Relaxed structures: Ia-3 Ho2O3(100) on Pm-3m RbHgF3(100)

1 cell of Ho2O3(100) on 5 of RbHgF3(100), with [010] along [012]; the film is strained by −3.5% and −3.5% in the plane and +3.8% along its normal. The learned potential PET-MAD placed the film on the substrate, for up to three pairs of terminations. DFT then relaxed up to 6 Å on each side of the interface, with the rest of the substrate held and the rest of the film rigid, and the same atoms of each slab alone.

The interface (F75Hg25Ho64O96Rb25), relaxed in r2SCAN+rVV10:
285
Lattice="4.5295 9.059 0 -9.059 4.5295 0 0 0 60.48" pbc="T T F"
Hg -2.271 2.261 7.636
Hg -6.8 6.791 7.636
Hg -2.271 6.791 7.636
Hg 2.259 6.791 7.636
Hg -2.271 11.32 7.636
F -0.005 2.257 7.718
F -6.8 4.522 7.706
F -2.271 4.522 7.706
F 2.259 4.522 7.706
F -4.535 6.787 7.718
F -0.006 6.786 7.718
F -2.271 9.052 7.706
F 2.259 9.052 7.706
F -4.535 11.316 7.718
F -0.005 11.316 7.718
F -2.27 2.259 9.936
Rb -4.535 4.523 9.872
Rb -0.006 4.523 9.872
F -6.8 6.789 9.936
F -2.27 6.789 9.936
F 2.259 6.789 9.936
Rb -4.535 9.052 9.872
Rb -0.006 9.052 9.872
Rb 4.524 9.052 9.872
F -2.27 11.318 9.936
F -4.529 2.265 12.187
Hg -2.265 2.265 12.187
F 0 2.265 12.187
F -6.794 4.529 12.187
F -2.265 4.529 12.187
F 2.265 4.529 12.187
Hg -6.794 6.794 12.187
F -4.529 6.794 12.187
Hg -2.265 6.794 12.187
F 0 6.794 12.187
Hg 2.265 6.794 12.187
F -2.265 9.059 12.187
F 2.265 9.059 12.187
F -4.529 11.324 12.187
Hg -2.265 11.324 12.187
Rb 0 0 14.452
F -2.265 2.265 14.452
Rb -4.529 4.529 14.452
Rb 0 4.529 14.452
F -6.794 6.794 14.452
F -2.265 6.794 14.452
F 2.265 6.794 14.452
Rb -4.529 9.059 14.452
Rb 0 9.059 14.452
F -2.265 11.324 14.452
F -4.529 2.265 16.717
Hg -2.265 2.265 16.717
F 0 2.265 16.717
F -6.794 4.529 16.717
F -2.265 4.529 16.717
F 2.265 4.529 16.717
Hg -6.794 6.794 16.717
F -4.529 6.794 16.717
Hg -2.265 6.794 16.717
F 0 6.794 16.717
Hg 2.265 6.794 16.717
F -2.265 9.059 16.717
F 2.265 9.059 16.717
F -4.529 11.324 16.717
Hg -2.265 11.324 16.717
Rb 0 0 18.982
F -2.265 2.265 18.982
Rb -4.529 4.529 18.982
Rb 0 4.529 18.982
F -6.794 6.794 18.982
F -2.265 6.794 18.982
F 2.265 6.794 18.982
Rb -4.529 9.059 18.982
Rb 0 9.059 18.982
F -2.265 11.324 18.982
F -4.529 2.265 21.246
Hg -2.265 2.265 21.246
F 0 2.265 21.246
F -6.794 4.529 21.246
F -2.265 4.529 21.246
F 2.265 4.529 21.246
Hg -6.794 6.794 21.246
F -4.529 6.794 21.246
Hg -2.265 6.794 21.246
F 0 6.794 21.246
Hg 2.265 6.794 21.246
F -2.265 9.059 21.246
F 2.265 9.059 21.246
F -4.529 11.324 21.246
Hg -2.265 11.324 21.246
Rb -4.536 4.418 23.225
Rb 0.117 9.042 23.263
F 2.172 6.923 23.447
Rb -4.697 9.313 23.441
F -2.468 2.199 23.456
Rb 0.148 4.706 23.482
Rb 4.282 8.896 23.48
F -2.264 10.86 23.465
F -1.846 6.879 23.558
F -6.643 7.218 23.552
F -6.898 4.399 25.174
F -2.306 4.396 25.489
F 2.28 4.909 25.512
F -4.269 6.88 25.455
F -0.131 11.042 25.504
F 0.069 2.372 25.588
F -4.452 11.396 25.629
Hg -2.216 2.273 25.743
Hg -6.699 7.009 25.676
Hg -2.323 11.111 25.747
Hg -2.153 6.792 25.814
F 2.355 9.206 25.785
F -2.308 8.982 26.633
Rb -4.744 4.446 26.751
F -0.28 6.548 26.76
Hg 2.48 6.439 26.892
Rb -8.794 4.614 27.211
Rb 0.191 9.202 27.53
F -6.62 6.257 27.647
F -1.929 1.787 28.336
Rb -0.348 4.264 28.643
F -3.023 4.913 28.649
O 2.573 7.625 28.556
F -6.678 9.072 28.556
F -4.139 10.239 28.727
O -0.86 11.729 28.684
Rb -4.447 7.446 28.892
Ho -2.402 10.917 29.893
Ho 2.53 9.36 29.955
Ho -3.979 3.62 30.128
Ho -6.081 10.445 30.132
O 1.174 10.609 31.005
O 0.988 5.228 31.056
O -4.581 5.582 31.076
O -4.162 11.304 31.141
O -1.962 9.264 31.215
O -0.468 0.956 31.261
O 2.252 7.713 31.428
O -5.76 3.038 31.479
O -2.216 4.11 31.498
O -5.474 8.779 31.485
Ho -1.754 2.304 32.545
Ho 1.736 3.77 32.468
Ho -2.931 5.869 32.467
Ho 0.608 6.741 32.525
Ho -0.447 10.313 32.522
Ho -5.972 4.917 32.565
Ho -3.77 9.55 32.556
Ho -4.951 12.715 32.594
O -0.104 3.159 33.677
O -7.635 4.144 33.724
O -3.501 7.704 33.695
O 0.275 8.554 33.692
O -1.162 6.174 33.848
O -3.505 2.225 33.943
O -4.297 5.015 33.924
O 1.563 5.394 33.91
O -6.551 6.707 33.866
O -4.789 10.947 33.98
O 3.328 9.649 34.09
O -2.058 10.113 34.061
Ho 0.659 1.393 34.899
Ho -1.623 8.13 34.887
Ho -0.238 4.655 35.233
Ho -4.779 6.896 35.24
Ho 1.499 9.455 35.255
Ho -3.039 11.672 35.262
Ho -3.901 3.614 35.601
Ho 2.909 5.917 35.611
O -2.035 4.465 36.462
O 2.434 7.892 36.463
O -5.706 8.447 36.462
O -1.236 11.874 36.461
O 0.234 2.782 36.561
O -8.035 4.498 36.561
O -2.997 7.639 36.56
O -0.275 8.7 36.56
O -3.135 1.896 36.862
O -4.666 5.383 36.863
O 1.038 5.472 36.862
O -4.31 10.867 36.862
Ho -1.488 2.809 37.972
Ho 1.761 3.641 37.972
Ho -6.313 4.471 37.971
Ho -2.767 5.905 37.972
Ho 0.777 7.339 37.972
Ho 4.026 8.169 37.972
Ho -4.049 9.001 37.972
Ho -0.503 10.435 37.972
O -1.226 0.942 39.081
O -6.576 6.338 39.081
O -0.87 6.426 39.082
O -2.401 9.912 39.082
O -5.263 3.111 39.384
O -2.539 4.17 39.384
O 2.499 7.311 39.383
O -5.771 9.026 39.383
O 0.169 3.362 39.482
O -3.5 7.345 39.484
O 0.23 8.995 39.483
O -3.442 12.976 39.482
Ho 0.629 1.375 40.355
Ho -1.635 8.17 40.357
Ho -0.792 4.915 40.696
Ho -5.323 7.18 40.696
Ho 2.052 9.158 40.696
Ho -2.479 11.423 40.696
Ho -3.9 3.641 41.038
Ho 2.895 5.905 41.036
O 1.029 5.079 41.909
O -4.36 5.627 41.911
O 1.088 10.711 41.91
O -4.3 11.26 41.911
O -0.733 0.845 42.009
O -7.069 6.435 42.009
O -1.241 6.762 42.01
O -2.031 9.577 42.01
O -5.756 3.207 42.311
O -2.046 4.073 42.311
O 2.129 7.648 42.311
O -5.4 8.691 42.311
Ho -1.784 2.206 43.42
Ho 1.762 3.641 43.42
Ho -6.017 5.075 43.42
Ho -2.768 5.904 43.42
Ho 0.481 6.736 43.42
Ho 4.027 8.17 43.42
Ho -3.753 9.603 43.42
Ho -0.504 10.435 43.42
O -0.136 3.118 44.53
O -7.664 4.162 44.53
O -3.491 7.737 44.53
O 0.219 8.603 44.53
O -3.506 2.232 44.831
O -4.295 5.046 44.831
O 1.531 5.376 44.833
O -4.804 10.964 44.832
O -1.177 6.182 44.93
O -6.564 6.73 44.931
O 3.294 9.61 44.932
O -2.096 10.156 44.93
Ho 0.63 1.375 45.805
Ho -1.636 8.17 45.803
Ho -0.266 4.611 46.159
Ho -4.76 6.944 46.16
Ho 1.509 9.422 46.174
Ho -3.014 11.695 46.175
Ho -3.907 3.632 46.505
Ho 2.895 5.915 46.505
O -2.077 4.474 47.398
O -5.738 8.475 47.398
O 0.205 2.777 47.486
O -8.029 4.506 47.496
O -3.011 7.668 47.485
O -0.279 8.689 47.497
O -1.225 11.873 47.549
O 2.443 7.885 47.551
O -3.132 1.868 47.739
O -4.716 5.402 47.718
O 0.995 5.501 47.717
O -4.287 10.882 47.739
Ho 1.687 3.75 48.905
Ho -6.352 4.554 48.869
Ho -2.901 5.898 48.905
Ho 0.69 7.318 48.868
Ho -1.528 2.717 48.96
Ho -4.001 9.09 48.96
Ho -0.429 10.313 48.982
Ho -4.891 12.713 48.982
O -1.078 0.866 49.986
O -0.961 6.33 49.973
O -6.555 6.467 49.973
O -2.252 9.84 49.987
O -2.807 4.095 50.255
O -5.87 9.284 50.254
O -7.764 3.946 50.365
O 0.331 8.813 50.364
O 0.085 3.413 50.491
O -3.591 7.38 50.493
Ho -8.303 5.883 51.277
Ho -1.543 8.079 51.276
Ho -1.242 4.837 51.563
Ho -5.529 7.589 51.562
O -1.513 6.536 52.724
O -7.052 6.784 52.724
